Relaxed structures: RaGa2H6

In RaGa2H6, every Ra atom was replaced by Sr or Ba. Each began in the structure of RaGa2H6, and the atoms and the lattice relaxed within its symmetry.

RaGa2H6 (R3m), relaxed in r2SCAN+D3(BJ):
{"group": "R3m", "cell": {"a": 5.386, "c": 18.103}, "sites": [["Ga", "3a", 0, 0, 0.2607], ["Ga", "3a", 0, 0, 0.3998], ["H", "9b", 0.0104, 0.5052, 0.0934], ["H", "9b", 0.0124, 0.5062, 0.899], ["Ra", "3a", 0, 0, 0.9973]]}

RaGa2H6 (R3m), relaxed in rVV10:
{"group": "R3m", "cell": {"a": 5.393, "c": 17.997}, "sites": [["Ga", "3a", 0, 0, 0.2592], ["Ga", "3a", 0, 0, 0.4017], ["H", "9b", 0.0055, 0.5028, 0.095], ["H", "9b", 0.008, 0.504, 0.8973], ["Ra", "3a", 0, 0, 0.9973]]}

RaGa2H6 (R3m), relaxed in r2SCAN+rVV10:
{"group": "R3m", "cell": {"a": 5.377, "c": 18.008}, "sites": [["Ga", "3a", 0, 0, 0.2604], ["Ga", "3a", 0, 0, 0.4001], ["H", "9b", 0.0092, 0.5046, 0.0937], ["H", "9b", 0.0112, 0.5056, 0.8986], ["Ra", "3a", 0, 0, 0.9974]]}

RaGa2H6 (R3m), relaxed in HSE06+D3(BJ):
{"group": "R3m", "cell": {"a": 5.301, "c": 17.672}, "sites": [["Ga", "3a", 0, 0, 0.5977], ["Ga", "3a", 0, 0, 0.7413], ["H", "9b", 0.1676, 0.3352, 0.2382], ["H", "9b", 0.169, 0.338, 0.4362], ["Ra", "3a", 0, 0, 0.0027]]}

SrGa2H6 (R3m), relaxed in rVV10:
{"group": "R3m", "cell": {"a": 5.01, "c": 18.41}, "sites": [["Ga", "3a", 0, 0, 0.2601], ["Ga", "3a", 0, 0, 0.4004], ["H", "9b", 0.1747, 0.3493, 0.2334], ["H", "9b", 0.1755, 0.3509, 0.4258], ["Sr", "3a", 0, 0, 0.9969]]}

SrGa2H6 (R3m), relaxed in r2SCAN+rVV10:
{"group": "R3m", "cell": {"a": 4.997, "c": 18.375}, "sites": [["Ga", "3a", 0, 0, 0.2612], ["Ga", "3a", 0, 0, 0.399], ["H", "9b", 0.1728, 0.3456, 0.2346], ["H", "9b", 0.1735, 0.3469, 0.4247], ["Sr", "3a", 0, 0, 0.9969]]}

SrGa2H6 (R3m), relaxed in HSE06+D3(BJ):
{"group": "R3m", "cell": {"a": 4.939, "c": 17.953}, "sites": [["Ga", "3a", 0, 0, 0.2592], ["Ga", "3a", 0, 0, 0.4015], ["H", "9b", 0.176, 0.3519, 0.2328], ["H", "9b", 0.177, 0.3539, 0.4264], ["Sr", "3a", 0, 0, 0.9968]]}

BaGa2H6 (R3m), relaxed in rVV10:
{"group": "R3m", "cell": {"a": 5.242, "c": 18.147}, "sites": [["Ba", "3a", 0, 0, 0.9972], ["Ga", "3a", 0, 0, 0.2594], ["Ga", "3a", 0, 0, 0.4013], ["H", "9b", 0.1676, 0.3352, 0.2321], ["H", "9b", 0.1687, 0.3373, 0.4269]]}

BaGa2H6 (R3m), relaxed in r2SCAN+rVV10:
{"group": "R3m", "cell": {"a": 5.228, "c": 18.148}, "sites": [["Ba", "3a", 0, 0, 0.9972], ["Ga", "3a", 0, 0, 0.2606], ["Ga", "3a", 0, 0, 0.3998], ["H", "9b", 0.0016, 0.5008, 0.9], ["H", "9b", 0.1667, 0.3334, 0.4258]]}

BaGa2H6 (R3m), relaxed in HSE06+D3(BJ):
{"group": "R3m", "cell": {"a": 5.158, "c": 17.758}, "sites": [["Ba", "3a", 0, 0, 0.997], ["Ga", "3a", 0, 0, 0.2587], ["Ga", "3a", 0, 0, 0.4022], ["H", "9b", 0.1691, 0.3383, 0.2317], ["H", "9b", 0.1704, 0.3407, 0.4273]]}

SrGa2H6 (R3m), held on the lattice of RaGa2H6, relaxed in r2SCAN+D3(BJ):
{"group": "R3m", "cell": {"a": 5.386, "c": 18.102}, "sites": [["Ga", "3a", 0, 0, 0.6014], ["Ga", "3a", 0, 0, 0.7387], ["H", "9b", 0.1725, 0.3451, 0.24], ["H", "9b", 0.1734, 0.3468, 0.4344], ["Sr", "3a", 0, 0, 0.0015]]}

SrGa2H6 (R3m), held on the lattice of RaGa2H6, relaxed in rVV10:
{"group": "R3m", "cell": {"a": 5.392, "c": 18.002}, "sites": [["Ga", "3a", 0, 0, 0.5996], ["Ga", "3a", 0, 0, 0.74], ["H", "9b", 0.1702, 0.3403, 0.2384], ["H", "9b", 0.1713, 0.3427, 0.4361], ["Sr", "3a", 0, 0, 0.0018]]}

SrGa2H6 (R3m), held on the lattice of RaGa2H6, relaxed in r2SCAN+rVV10:
{"group": "R3m", "cell": {"a": 5.377, "c": 18.011}, "sites": [["Ga", "3a", 0, 0, 0.6011], ["Ga", "3a", 0, 0, 0.7391], ["H", "9b", 0.172, 0.344, 0.2397], ["H", "9b", 0.1729, 0.3458, 0.4349], ["Sr", "3a", 0, 0, 0.001]]}

SrGa2H6 (R3m), held on the lattice of RaGa2H6, relaxed in HSE06+D3(BJ):
{"group": "R3m", "cell": {"a": 5.301, "c": 17.676}, "sites": [["Ga", "3a", 0, 0, 0.259], ["Ga", "3a", 0, 0, 0.401], ["H", "9b", 0.0031, 0.5015, 0.0949], ["H", "9b", 0.0056, 0.5028, 0.897], ["Sr", "3a", 0, 0, 0.9995]]}
